Relaxed structures from a DFT study of a free-standing (100) film of 6 cation layers cut from polar orthorhombic (Pca21) Hf0.5Zr0.5O2; polar axis c, Hf and Zr in alternate planes, with 1 × (O replaced by NH) on each face per 26 Å² cell

They can include metastable forms, forms that only their symmetry keeps from distorting, and reference structures, such as a clean host or a free molecule. Many lattices were held, and may come from another functional. Learned potentials proposed many of the starting structures, and made any amorphous part.

A film (2 H, 6 Hf, 2 N, 22 O and 6 Zr atoms), relaxed in r2SCAN+rVV10:
38
Lattice="5.0387 0 0 0 5.0614 0 0 0 31.5" pbc="T T F"
H 2.414 2.375 7.007
N 2.416 2.457 8.023
O 4.958 0.084 8.244
Zr 1.201 3.826 9.056
Hf 3.695 1.276 9.242
O 4.822 2.779 9.936
O 2.41 5.015 10.201
O 2.421 2.463 10.695
O 4.848 0.297 10.972
Zr 3.733 3.728 11.648
Hf 1.341 1.204 11.924
O 0.312 2.902 12.536
O 2.684 5.006 12.932
O 2.689 2.458 13.293
O 0.293 0.404 13.655
Zr 1.332 3.716 14.278
Hf 3.706 1.181 14.582
O 4.728 2.927 15.158
O 2.362 4.988 15.6
O 2.365 2.438 15.921
O 4.755 0.401 16.296
Zr 3.728 3.706 16.919
Hf 1.351 1.158 17.221
O 0.314 2.885 17.809
O 2.692 4.974 18.224
O 2.685 2.425 18.595
O 0.278 0.325 18.908
Zr 1.32 3.697 19.584
Hf 3.717 1.134 19.844
O 4.878 2.701 20.517
O 2.393 4.975 20.819
O 2.448 2.426 21.314
O 4.827 0.148 21.508
Zr 3.724 3.726 22.313
Hf 1.228 1.198 22.36
O 5.025 2.518 23.233
N 2.413 4.974 23.475
H 2.401 4.924 24.493

A film (2 H, 6 Hf, 2 N, 22 O and 6 Zr atoms), relaxed in r2SCAN+rVV10:
38
Lattice="5.0387 0 0 0 5.0614 0 0 0 31.4" pbc="T T F"
H 0.024 0.267 7.003
N 5.028 0.127 8.015
O 2.487 2.473 8.027
Zr 1.285 3.754 8.937
Hf 3.701 1.296 9.147
O 4.83 2.816 9.824
O 2.412 5.016 10.09
O 2.429 2.473 10.646
O 4.84 0.329 10.832
Zr 3.748 3.752 11.55
Hf 1.336 1.204 11.827
O 0.302 2.898 12.442
O 2.675 5.008 12.83
O 2.676 2.458 13.218
O 0.271 0.388 13.537
Zr 1.325 3.714 14.187
Hf 3.699 1.18 14.486
O 4.731 2.912 15.071
O 2.357 4.988 15.501
O 2.363 2.437 15.839
O 4.756 0.385 16.191
Zr 3.724 3.703 16.829
Hf 1.342 1.153 17.125
O 0.298 2.869 17.723
O 2.679 4.969 18.126
O 2.672 2.419 18.508
O 0.261 0.31 18.808
Zr 1.306 3.69 19.491
Hf 3.706 1.126 19.75
O 4.875 2.682 20.431
O 2.383 4.967 20.722
O 2.441 2.417 21.223
O 4.818 0.133 21.41
Zr 3.712 3.718 22.222
Hf 1.214 1.192 22.263
O 5.011 2.508 23.142
N 2.4 4.968 23.378
H 2.385 4.919 24.397

A film (2 H, 6 Hf, 2 N, 22 O and 6 Zr atoms), relaxed in r2SCAN+rVV10:
38
Lattice="5.0387 0 0 0 5.0614 0 0 0 31.3" pbc="T T F"
H 0.028 0.268 7.006
N 5.035 0.131 8.017
O 2.495 2.48 8.032
Zr 1.293 3.761 8.941
Hf 3.709 1.302 9.15
O 4.84 2.819 9.829
O 2.42 5.023 10.093
O 2.439 2.48 10.651
O 4.849 0.332 10.833
Zr 3.757 3.758 11.556
Hf 1.344 1.209 11.828
O 0.309 2.899 12.447
O 2.681 5.013 12.831
O 2.683 2.463 13.224
O 0.275 0.389 13.536
Zr 1.331 3.718 14.189
Hf 3.708 1.184 14.488
O 4.74 2.913 15.077
O 2.366 4.993 15.497
O 2.368 2.443 15.845
O 4.768 0.386 16.195
Zr 3.727 3.709 16.832
Hf 1.35 1.158 17.129
O 0.297 2.87 17.742
O 2.688 4.977 18.114
O 2.679 2.427 18.516
O 0.276 0.324 18.822
Zr 1.31 3.69 19.495
Hf 3.73 1.151 19.76
O 4.863 2.731 20.477
O 2.411 4.96 20.682
O 2.447 2.404 21.241
O 4.837 0.182 21.442
Zr 3.705 3.754 22.219
Hf 1.292 1.142 22.309
N 0.06 2.557 23.283
O 2.484 4.97 23.291
H 0.118 2.693 24.294
